Relaxed point defects in YScCu4 (F-43m)

Each is one defect in a periodic cell, named by the atoms that it adds and removes. Nearby atoms may have rearranged, and its site needn't be the most stable one. Unless it was free, the lattice is the bulk crystal's, which may come from another functional.

One interstitial He atom (Cu16HeSc4Y4), relaxed in r2SCAN with the lattice free:
25
Lattice="-7.2828 -0.0614 0.0061 7.2894 0.0562 -7.3304 7.2209 -7.222 -0.0114" pbc="T T T"
Cu 8.137 -2.709 -6.413
Cu 2.625 -1 -6.407
Cu 11.502 -6.46 -6.194
Cu 6.375 -4.366 -6.19
Sc 8.95 -5.453 -5.456
Sc 5.367 -1.814 -5.45
Cu 6.253 -6.399 -4.677
Cu 4.396 -4.542 -4.663
Cu 0.801 -0.946 -4.552
Cu 2.643 -2.789 -4.548
Y -0.006 -3.592 -3.583
Y 3.446 -0.139 -3.582
Cu 8.01 -6.345 -2.743
Cu 2.634 -4.612 -2.745
Cu 4.466 -2.78 -2.745
Cu -1.023 -0.935 -2.732
Sc 5.299 -5.443 -2.343
Sc 1.734 -1.88 -1.785
Cu 2.61 -6.43 -0.876
Cu 0.831 -4.57 -0.867
Cu -1.001 -2.82 -0.871
Cu -2.86 -1.04 -0.861
He 5.725 -5.872 -0.534
Y 3.544 -3.692 -0.026
Y -0.043 -0.105 -0.02
